Relaxed crystal structures

In24IrSi23O72 (C2), relaxed in r2SCAN:
{"group": "C2", "cell": {"a": 9.548, "b": 16.517, "c": 20.485, "beta": 90.08}, "sites": [["In", "4c", 0.0001, 0, 0.5665], ["In", "4c", 0.0003, 0.4996, 0.5664], ["In", "4c", 0.0005, 0.0001, 0.7658], ["In", "4c", 0.0009, 0.0009, 0.8984], ["In", "4c", 0.0009, 0.5004, 0.7655], ["In", "4c", 0.0035, 0.5039, 0.8982], ["In", "4c", 0.2434, 0.7493, 0.8992], ["In", "4c", 0.2467, 0.7474, 0.101], ["In", "4c", 0.2491, 0.7494, 0.2339], ["In", "4c", 0.2496, 0.2502, 0.4336], ["In", "4c", 0.2498, 0.2501, 0.5664], ["In", "4c", 0.2496, 0.75, 0.7661], ["Ir", "2a", 0, 0.336, 0], ["Si", "2a", 0, 0.1633, 0], ["Si", "2a", 0, 0.6665, 0], ["Si", "2a", 0, 0.8333, 0], ["Si", "4c", 0.0004, 0.1667, 0.6663], ["Si", "4c", 0.0003, 0.3333, 0.6664], ["Si", "4c", 0.0003, 0.6667, 0.6658], ["Si", "4c", 0.0001, 0.8333, 0.6661], ["Si", "4c", 0.2421, 0.9186, 0.0013], ["Si", "4c", 0.2495, 0.0833, 0.9998], ["Si", "4c", 0.2496, 0.0834, 0.3339], ["Si", "4c", 0.2498, 0.4165, 0.3337], ["Si", "4c", 0.2496, 0.5833, 0.334], ["Si", "4c", 0.2497, 0.9166, 0.3337], ["O", "4c", 0.0585, 0.7497, 0.0483], ["O", "4c", 0.0601, 0.25, 0.3815], ["O", "4c", 0.0603, 0.75, 0.3819], ["O", "4c", 0.0611, 0.25, 0.714], ["O", "4c", 0.0605, 0.7499, 0.7137], ["O", "4c", 0.0651, 0.2411, 0.0514], ["O", "4c", 0.0889, 0.907, 0.048], ["O", "4c", 0.095, 0.0923, 0.0475], ["O", "4c", 0.0945, 0.0948, 0.3815], ["O", "4c", 0.0954, 0.0948, 0.7139], ["O", "4c", 0.0947, 0.4051, 0.3814], ["O", "4c", 0.0952, 0.4052, 0.7141], ["O", "4c", 0.0953, 0.5952, 0.0482], ["O", "4c", 0.0945, 0.5946, 0.3819], ["O", "4c", 0.0954, 0.595, 0.7137], ["O", "4c", 0.0947, 0.9052, 0.3816], ["O", "4c", 0.0951, 0.9051, 0.7141], ["O", "4c", 0.1069, 0.4118, 0.0516], ["O", "4c", 0.154, 0.6543, 0.9521], ["O", "4c", 0.1548, 0.1553, 0.2859], ["O", "4c", 0.1553, 0.1551, 0.6183], ["O", "4c", 0.1549, 0.3446, 0.2858], ["O", "4c", 0.1552, 0.3449, 0.6184], ["O", "4c", 0.1545, 0.655, 0.2864], ["O", "4c", 0.1545, 0.8445, 0.953], ["O", "4c", 0.155, 0.8446, 0.286], ["O", "4c", 0.1553, 0.8448, 0.6184], ["O", "4c", 0.1558, 0.1546, 0.9522], ["O", "4c", 0.1555, 0.6553, 0.6181], ["O", "4c", 0.1736, 0.3485, 0.9469], ["O", "4c", 0.1854, 0.0011, 0.9528], ["O", "4c", 0.1893, 0, 0.286], ["O", "4c", 0.1892, 0.4999, 0.286], ["O", "4c", 0.1899, 0.5, 0.6184], ["O", "4c", 0.1896, 0.5009, 0.9524], ["O", "4c", 0.1898, 0.9999, 0.6184]]}

In24WSi23O72 (C2), relaxed in r2SCAN:
{"group": "C2", "cell": {"a": 9.559, "b": 16.523, "c": 20.489, "beta": 90.15}, "sites": [["In", "4c", 0.0002, 0, 0.5665], ["In", "4c", 0.0004, 0.4996, 0.5664], ["In", "4c", 0.0009, 0.0001, 0.7655], ["In", "4c", 0.0007, 0.0012, 0.8981], ["In", "4c", 0.0013, 0.5004, 0.7653], ["In", "4c", 0.0018, 0.504, 0.8981], ["In", "4c", 0.2446, 0.7492, 0.8992], ["In", "4c", 0.2463, 0.7481, 0.1013], ["In", "4c", 0.2487, 0.7493, 0.2342], ["In", "4c", 0.2499, 0.25, 0.2341], ["In", "4c", 0.2496, 0.2502, 0.4336], ["In", "4c", 0.2499, 0.2501, 0.5664], ["W", "2a", 0, 0.3374, 0], ["Si", "2a", 0, 0.163, 0], ["Si", "2a", 0, 0.6668, 0], ["Si", "2a", 0, 0.8334, 0], ["Si", "4c", 0.0004, 0.8333, 0.6661], ["Si", "4c", 0.0007, 0.1667, 0.6661], ["Si", "4c", 0.0005, 0.3333, 0.6663], ["Si", "4c", 0.0006, 0.6666, 0.6657], ["Si", "4c", 0.24, 0.9194, 0.0014], ["Si", "4c", 0.2493, 0.0835, 0.334], ["Si", "4c", 0.2494, 0.0837, 0.0001], ["Si", "4c", 0.2493, 0.5833, 0.3341], ["Si", "4c", 0.2495, 0.9166, 0.3338], ["Si", "4c", 0.2495, 0.4165, 0.3338], ["O", "4c", 0.0586, 0.7498, 0.0483], ["O", "4c", 0.0599, 0.25, 0.3816], ["O", "4c", 0.06, 0.75, 0.382], ["O", "4c", 0.0613, 0.2408, 0.0525], ["O", "4c", 0.0614, 0.25, 0.7139], ["O", "4c", 0.0609, 0.7499, 0.7136], ["O", "4c", 0.0875, 0.9076, 0.0479], ["O", "4c", 0.0944, 0.0948, 0.3816], ["O", "4c", 0.0944, 0.5946, 0.382], ["O", "4c", 0.0949, 0.0922, 0.0477], ["O", "4c", 0.0946, 0.4051, 0.3815], ["O", "4c", 0.0954, 0.5953, 0.048], ["O", "4c", 0.0945, 0.9052, 0.3816], ["O", "4c", 0.0959, 0.0949, 0.7138], ["O", "4c", 0.0955, 0.4052, 0.714], ["O", "4c", 0.0959, 0.595, 0.7136], ["O", "4c", 0.0955, 0.9051, 0.714], ["O", "4c", 0.1113, 0.4111, 0.0527], ["O", "4c", 0.1544, 0.1554, 0.2861], ["O", "4c", 0.1545, 0.3446, 0.2859], ["O", "4c", 0.1541, 0.655, 0.2866], ["O", "4c", 0.1538, 0.6547, 0.9519], ["O", "4c", 0.1544, 0.8441, 0.9535], ["O", "4c", 0.1555, 0.1551, 0.6182], ["O", "4c", 0.1553, 0.3449, 0.6184], ["O", "4c", 0.1546, 0.8446, 0.2861], ["O", "4c", 0.1554, 0.8448, 0.6184], ["O", "4c", 0.1557, 0.6553, 0.618], ["O", "4c", 0.1567, 0.1556, 0.953], ["O", "4c", 0.1746, 0.3503, 0.9462], ["O", "4c", 0.1838, 0.0019, 0.9531], ["O", "4c", 0.189, 0, 0.2861], ["O", "4c", 0.1889, 0.4999, 0.2861], ["O", "4c", 0.1888, 0.5013, 0.9526], ["O", "4c", 0.1901, 0.5, 0.6183], ["O", "4c", 0.19, 0.9999, 0.6183]]}

In24HfSi23O72 (P312), no spin, relaxed in r2SCAN:
{"group": "P312", "cell": {"a": 9.558, "c": 20.471}, "sites": [["In", "2g", 0, 0, 0.102], ["In", "2g", 0, 0, 0.2345], ["In", "2g", 0, 0, 0.4335], ["In", "6l", 0.0004, 0.5001, 0.4335], ["In", "6l", 0.4997, 0.0006, 0.2343], ["In", "6l", 0.5029, 0.0074, 0.1013], ["Hf", "1c", "1/3", "2/3", 0], ["Si", "1e", "2/3", "1/3", 0], ["Si", "2h", "1/3", "2/3", 0.3338], ["Si", "2i", "2/3", "1/3", 0.3342], ["Si", "3j", 0.1606, 0.8394, 0], ["Si", "3j", 0.8335, 0.1665, 0], ["Si", "6l", 0.1666, 0.3334, 0.3338], ["Si", "6l", 0.3334, 0.1666, 0.666], ["O", "6l", 0.0001, 0.1897, 0.6184], ["O", "6l", 0, 0.3103, 0.3817], ["O", "6l", 0.0001, 0.3106, 0.7139], ["O", "6l", 0.1761, 0.4747, 0.9458], ["O", "6l", 0.1852, 0.0045, 0.9526], ["O", "6l", 0.1895, 0.5, 0.286], ["O", "6l", 0.1898, 0.0001, 0.2861], ["O", "6l", 0.1898, 0.5, 0.6184], ["O", "6l", 0.3128, 0.0021, 0.0468], ["O", "6l", 0.4999, 0.1895, 0.6181], ["O", "6l", 0.5001, 0.19, 0.2863], ["O", "6l", 0.5004, 0.1916, 0.9518]]}

In24CrSi23O72 (C2), relaxed in r2SCAN:
{"group": "C2", "cell": {"a": 9.527, "b": 16.481, "c": 20.476, "beta": 90.06}, "sites": [["In", "4c", 0.0001, 0, 0.5665], ["In", "4c", 0.0003, 0.0001, 0.7664], ["In", "4c", 0.0002, 0.4998, 0.5664], ["In", "4c", 0.0003, 0.5, 0.7661], ["In", "4c", 0.0011, 0.0012, 0.8991], ["In", "4c", 0.0017, 0.502, 0.8988], ["In", "4c", 0.2495, 0.7496, 0.1005], ["In", "4c", 0.2489, 0.7497, 0.9], ["In", "4c", 0.25, 0.2501, 0.2333], ["In", "4c", 0.25, 0.25, 0.4336], ["In", "4c", 0.25, 0.25, 0.5664], ["In", "4c", 0.2497, 0.7497, 0.2333], ["Cr", "2a", 0, 0.3375, 0], ["Si", "2a", 0, 0.1659, 0], ["Si", "2a", 0, 0.6669, 0], ["Si", "2a", 0, 0.8333, 0], ["Si", "4c", 0.0002, 0.1667, 0.6665], ["Si", "4c", 0.0001, 0.3332, 0.6665], ["Si", "4c", 0.0002, 0.6666, 0.6664], ["Si", "4c", 0.0001, 0.8333, 0.6665], ["Si", "4c", 0.2449, 0.9177, 0.0014], ["Si", "4c", 0.2498, 0.0834, 0.3335], ["Si", "4c", 0.2497, 0.0837, 0.9999], ["Si", "4c", 0.2499, 0.4166, 0.3335], ["Si", "4c", 0.2498, 0.5834, 0.3336], ["Si", "4c", 0.2498, 0.9166, 0.3335], ["O", "4c", 0.0597, 0.2454, 0.0502], ["O", "4c", 0.0604, 0.25, 0.3814], ["O", "4c", 0.0598, 0.75, 0.0482], ["O", "4c", 0.0603, 0.75, 0.3815], ["O", "4c", 0.0608, 0.25, 0.7143], ["O", "4c", 0.0607, 0.7499, 0.7143], ["O", "4c", 0.0905, 0.9066, 0.0481], ["O", "4c", 0.0949, 0.0937, 0.0477], ["O", "4c", 0.0947, 0.0947, 0.3813], ["O", "4c", 0.0951, 0.0948, 0.7142], ["O", "4c", 0.0947, 0.4052, 0.3813], ["O", "4c", 0.0951, 0.4051, 0.7144], ["O", "4c", 0.0947, 0.5948, 0.048], ["O", "4c", 0.0946, 0.5947, 0.3815], ["O", "4c", 0.0951, 0.5948, 0.7143], ["O", "4c", 0.0947, 0.9052, 0.3814], ["O", "4c", 0.095, 0.9052, 0.7144], ["O", "4c", 0.1032, 0.4075, 0.0502], ["O", "4c", 0.155, 0.1553, 0.2856], ["O", "4c", 0.1553, 0.1552, 0.6185], ["O", "4c", 0.155, 0.3447, 0.2856], ["O", "4c", 0.1552, 0.3448, 0.6186], ["O", "4c", 0.1549, 0.6552, 0.2858], ["O", "4c", 0.1553, 0.6552, 0.6186], ["O", "4c", 0.1546, 0.6552, 0.9522], ["O", "4c", 0.1554, 0.8443, 0.9531], ["O", "4c", 0.1551, 0.8446, 0.2857], ["O", "4c", 0.1553, 0.8447, 0.6186], ["O", "4c", 0.1562, 0.1552, 0.9523], ["O", "4c", 0.1653, 0.349, 0.9482], ["O", "4c", 0.1874, 0.0006, 0.9526], ["O", "4c", 0.1895, 0.5, 0.2856], ["O", "4c", 0.1889, 0.501, 0.9524], ["O", "4c", 0.1894, 1, 0.2856], ["O", "4c", 0.1897, 0.5, 0.6186], ["O", "4c", 0.1896, 0.9999, 0.6186]]}

InSiO3 (P-31m), relaxed in HSE06:
{"group": "P-31m", "cell": {"a": 4.744, "c": 6.821}, "sites": [["In", "2e", 0, 0, 0.3001], ["Si", "2c", "1/3", "2/3", 0], ["O", "6k", 0.3787, 0, 0.1436]]}

In24SnSi23O72 (P312), relaxed in r2SCAN:
{"group": "P312", "cell": {"a": 9.553, "c": 20.476}, "sites": [["In", "2g", 0, 0, 0.1019], ["In", "2g", 0, 0, 0.2344], ["In", "2g", 0, 0, 0.4335], ["In", "6l", 0.0005, 0.5001, 0.4335], ["In", "6l", 0.4998, 0.0008, 0.2342], ["In", "6l", 0.5021, 0.0073, 0.1012], ["Sn", "1c", "1/3", "2/3", 0], ["Si", "1e", "2/3", "1/3", 0], ["Si", "2h", "1/3", "2/3", 0.3337], ["Si", "2i", "2/3", "1/3", 0.3342], ["Si", "3j", 0.1611, 0.8389, 0], ["Si", "3j", 0.8335, 0.1665, 0], ["Si", "6l", 0.1666, 0.3334, 0.3338], ["Si", "6l", 0.3334, 0.1665, 0.666], ["O", "6l", 0.0001, 0.1897, 0.6184], ["O", "6l", 0, 0.3103, 0.3817], ["O", "6l", 0.0001, 0.3106, 0.714], ["O", "6l", 0.1758, 0.4769, 0.9465], ["O", "6l", 0.1858, 0.0039, 0.9525], ["O", "6l", 0.1894, 0.5, 0.2859], ["O", "6l", 0.1898, 0.0001, 0.286], ["O", "6l", 0.1898, 0.5, 0.6184], ["O", "6l", 0.3119, 0.0019, 0.0471], ["O", "6l", 0.4999, 0.1894, 0.6181], ["O", "6l", 0.5001, 0.19, 0.2863], ["O", "6l", 0.5004, 0.1915, 0.9518]]}

MnIn24Si23O72 (P312), relaxed in r2SCAN:
{"group": "P312", "cell": {"a": 9.518, "c": 20.478}, "sites": [["Mn", "1a", 0, 0, 0], ["In", "2h", "1/3", "2/3", 0.1008], ["In", "2h", "1/3", "2/3", 0.2335], ["In", "2h", "1/3", "2/3", 0.4335], ["In", "6l", 0.3332, 0.1666, 0.4336], ["In", "6l", 0.3336, 0.1666, 0.7665], ["In", "6l", 0.336, 0.1668, 0.8994], ["Si", "1e", "2/3", "1/3", 0], ["Si", "2g", 0, 0, 0.3335], ["Si", "2i", "2/3", "1/3", 0.3336], ["Si", "3j", 0.1683, 0.8317, 0], ["Si", "3j", 0.4999, 0.5001, 0], ["Si", "6l", 0.1666, 0.3333, 0.6665], ["Si", "6l", 0.5, 0, 0.3335], ["O", "6l", 0.0225, 0.3566, 0.9523], ["O", "6l", 0.0229, 0.1667, 0.3813], ["O", "6l", 0.0228, 0.1667, 0.7144], ["O", "6l", 0.0228, 0.3561, 0.2856], ["O", "6l", 0.0229, 0.3562, 0.6186], ["O", "6l", 0.0268, 0.1762, 0.0501], ["O", "6l", 0.1438, 0.4771, 0.3814], ["O", "6l", 0.1437, 0.4771, 0.7144], ["O", "6l", 0.1451, 0.4797, 0.0477], ["O", "6l", 0.5235, 0.1668, 0.048], ["O", "6l", 0.5228, 0.1666, 0.3815], ["O", "6l", 0.523, 0.1667, 0.7143]]}

In24RhSi23O72 (C2), relaxed in r2SCAN:
{"group": "C2", "cell": {"a": 9.541, "b": 16.508, "c": 20.482, "beta": 90.07}, "sites": [["In", "4c", 0.0001, 0, 0.5665], ["In", "4c", 0.0004, 0.0001, 0.766], ["In", "4c", 0.0002, 0.4997, 0.5664], ["In", "4c", 0.0008, 0.0009, 0.8986], ["In", "4c", 0.0007, 0.5002, 0.7657], ["In", "4c", 0.0034, 0.5034, 0.8984], ["In", "4c", 0.2449, 0.7495, 0.8995], ["In", "4c", 0.2477, 0.7479, 0.1008], ["In", "4c", 0.2493, 0.7495, 0.2337], ["In", "4c", 0.2497, 0.2501, 0.4336], ["In", "4c", 0.2498, 0.2501, 0.5664], ["In", "4c", 0.2498, 0.75, 0.7663], ["Rh", "2a", 0, 0.3364, 0], ["Si", "2a", 0, 0.1641, 0], ["Si", "2a", 0, 0.6666, 0], ["Si", "2a", 0, 0.8333, 0], ["Si", "4c", 0.0004, 0.1667, 0.6663], ["Si", "4c", 0.0003, 0.3333, 0.6664], ["Si", "4c", 0.0003, 0.6667, 0.666], ["Si", "4c", 0.0001, 0.8333, 0.6663], ["Si", "4c", 0.2431, 0.9183, 0.0013], ["Si", "4c", 0.2497, 0.0834, 0.3338], ["Si", "4c", 0.2496, 0.0834, 0.9998], ["Si", "4c", 0.2498, 0.4165, 0.3336], ["Si", "4c", 0.2497, 0.5833, 0.3339], ["Si", "4c", 0.2497, 0.9166, 0.3337], ["O", "4c", 0.0589, 0.7498, 0.0483], ["O", "4c", 0.0602, 0.25, 0.3815], ["O", "4c", 0.0603, 0.75, 0.3818], ["O", "4c", 0.0611, 0.25, 0.7141], ["O", "4c", 0.0606, 0.7499, 0.7139], ["O", "4c", 0.0637, 0.2419, 0.0513], ["O", "4c", 0.0895, 0.9069, 0.048], ["O", "4c", 0.095, 0.0927, 0.0476], ["O", "4c", 0.0946, 0.0948, 0.3815], ["O", "4c", 0.0953, 0.0948, 0.714], ["O", "4c", 0.0947, 0.4051, 0.3814], ["O", "4c", 0.0951, 0.4052, 0.7142], ["O", "4c", 0.0951, 0.5951, 0.0482], ["O", "4c", 0.0946, 0.5946, 0.3818], ["O", "4c", 0.0953, 0.595, 0.7139], ["O", "4c", 0.0947, 0.9052, 0.3815], ["O", "4c", 0.0951, 0.9051, 0.7142], ["O", "4c", 0.1064, 0.4109, 0.0515], ["O", "4c", 0.1542, 0.6546, 0.9521], ["O", "4c", 0.1548, 0.1553, 0.2858], ["O", "4c", 0.1553, 0.1551, 0.6183], ["O", "4c", 0.1549, 0.3447, 0.2857], ["O", "4c", 0.1552, 0.3449, 0.6185], ["O", "4c", 0.1546, 0.6551, 0.2862], ["O", "4c", 0.1555, 0.6552, 0.6183], ["O", "4c", 0.1547, 0.8444, 0.953], ["O", "4c", 0.155, 0.8446, 0.2859], ["O", "4c", 0.1553, 0.8448, 0.6185], ["O", "4c", 0.1559, 0.1546, 0.9521], ["O", "4c", 0.1716, 0.3487, 0.9471], ["O", "4c", 0.186, 0.0009, 0.9527], ["O", "4c", 0.1893, 0, 0.2859], ["O", "4c", 0.1893, 0.4999, 0.2859], ["O", "4c", 0.1894, 0.5009, 0.9525], ["O", "4c", 0.1898, 0.5, 0.6185], ["O", "4c", 0.1897, 0.9999, 0.6185]]}

In24GeSi23O72 (P312), relaxed in r2SCAN:
{"group": "P312", "cell": {"a": 9.519, "c": 20.479}, "sites": [["In", "2g", 0, 0, 0.1008], ["In", "2g", 0, 0, 0.2336], ["In", "2g", 0, 0, 0.4335], ["In", "6l", 0.0002, 0.5001, 0.4336], ["In", "6l", 0.4999, 0.0003, 0.2335], ["In", "6l", 0.5004, 0.0029, 0.1006], ["Ge", "1c", "1/3", "2/3", 0], ["Si", "1e", "2/3", "1/3", 0], ["Si", "2h", "1/3", "2/3", 0.3335], ["Si", "2i", "2/3", "1/3", 0.3337], ["Si", "3j", 0.1645, 0.8355, 0], ["Si", "3j", 0.8334, 0.1666, 0], ["Si", "6l", 0.1666, 0.3334, 0.3335], ["Si", "6l", 0.3334, 0.1666, 0.6664], ["O", "6l", 0, 0.1896, 0.6186], ["O", "6l", 0, 0.3104, 0.3814], ["O", "6l", 0, 0.3106, 0.7143], ["O", "6l", 0.1842, 0.4909, 0.9499], ["O", "6l", 0.1881, 0.0013, 0.9522], ["O", "6l", 0.1895, 0.5, 0.2856], ["O", "6l", 0.1896, 0.0001, 0.2857], ["O", "6l", 0.1896, 0.5, 0.6186], ["O", "6l", 0.3109, 0.0009, 0.0476], ["O", "6l", 0.5, 0.1895, 0.6185], ["O", "6l", 0.5, 0.1897, 0.2858], ["O", "6l", 0.5002, 0.1902, 0.952]]}

In24MoSi23O72 (C2), relaxed in r2SCAN:
{"group": "C2", "cell": {"a": 9.558, "b": 16.521, "c": 20.478, "beta": 90.11}, "sites": [["In", "4c", 0.0001, 0, 0.5665], ["In", "4c", 0.0003, 0.4997, 0.5664], ["In", "4c", 0.0006, 0.0001, 0.7657], ["In", "4c", 0.0008, 0.0013, 0.8982], ["In", "4c", 0.0009, 0.5002, 0.7655], ["In", "4c", 0.0021, 0.5038, 0.8983], ["In", "4c", 0.2454, 0.7492, 0.8994], ["In", "4c", 0.2467, 0.7483, 0.1011], ["In", "4c", 0.2492, 0.7494, 0.234], ["In", "4c", 0.2497, 0.2501, 0.4335], ["In", "4c", 0.2499, 0.2501, 0.5665], ["In", "4c", 0.2499, 0.7501, 0.7661], ["Mo", "2a", 0, 0.3379, 0], ["Si", "2a", 0, 0.1634, 0], ["Si", "2a", 0, 0.6667, 0], ["Si", "2a", 0, 0.8333, 0], ["Si", "4c", 0.0004, 0.1667, 0.6662], ["Si", "4c", 0.0003, 0.3333, 0.6663], ["Si", "4c", 0.0004, 0.6666, 0.6659], ["Si", "4c", 0.0002, 0.8333, 0.6662], ["Si", "4c", 0.2403, 0.9192, 0.0014], ["Si", "4c", 0.2494, 0.0836, 0], ["Si", "4c", 0.2496, 0.0834, 0.3339], ["Si", "4c", 0.2497, 0.4165, 0.3337], ["Si", "4c", 0.2496, 0.5833, 0.334], ["Si", "4c", 0.2496, 0.9166, 0.3338], ["O", "4c", 0.0588, 0.7498, 0.0483], ["O", "4c", 0.0601, 0.25, 0.3816], ["O", "4c", 0.0602, 0.75, 0.3819], ["O", "4c", 0.0613, 0.2409, 0.0523], ["O", "4c", 0.0611, 0.25, 0.714], ["O", "4c", 0.0607, 0.7499, 0.7138], ["O", "4c", 0.0875, 0.9075, 0.0479], ["O", "4c", 0.095, 0.0922, 0.0476], ["O", "4c", 0.0946, 0.0948, 0.3815], ["O", "4c", 0.0947, 0.4051, 0.3815], ["O", "4c", 0.0953, 0.4052, 0.7141], ["O", "4c", 0.0953, 0.5952, 0.0481], ["O", "4c", 0.0945, 0.5946, 0.3819], ["O", "4c", 0.0947, 0.9052, 0.3816], ["O", "4c", 0.0952, 0.9051, 0.714], ["O", "4c", 0.0955, 0.0949, 0.7139], ["O", "4c", 0.0955, 0.595, 0.7138], ["O", "4c", 0.1113, 0.4107, 0.0529], ["O", "4c", 0.1544, 0.655, 0.2864], ["O", "4c", 0.154, 0.6547, 0.952], ["O", "4c", 0.1544, 0.844, 0.9535], ["O", "4c", 0.1547, 0.1553, 0.2859], ["O", "4c", 0.1553, 0.1552, 0.6182], ["O", "4c", 0.1547, 0.3447, 0.2859], ["O", "4c", 0.1552, 0.3449, 0.6184], ["O", "4c", 0.1555, 0.6552, 0.6182], ["O", "4c", 0.1549, 0.8446, 0.286], ["O", "4c", 0.1553, 0.8448, 0.6184], ["O", "4c", 0.1567, 0.1554, 0.9528], ["O", "4c", 0.1746, 0.3505, 0.9461], ["O", "4c", 0.1841, 0.0018, 0.953], ["O", "4c", 0.1893, 0, 0.286], ["O", "4c", 0.1892, 0.4999, 0.286], ["O", "4c", 0.1888, 0.5013, 0.9527], ["O", "4c", 0.1899, 0.5, 0.6184], ["O", "4c", 0.1898, 0.9999, 0.6184]]}
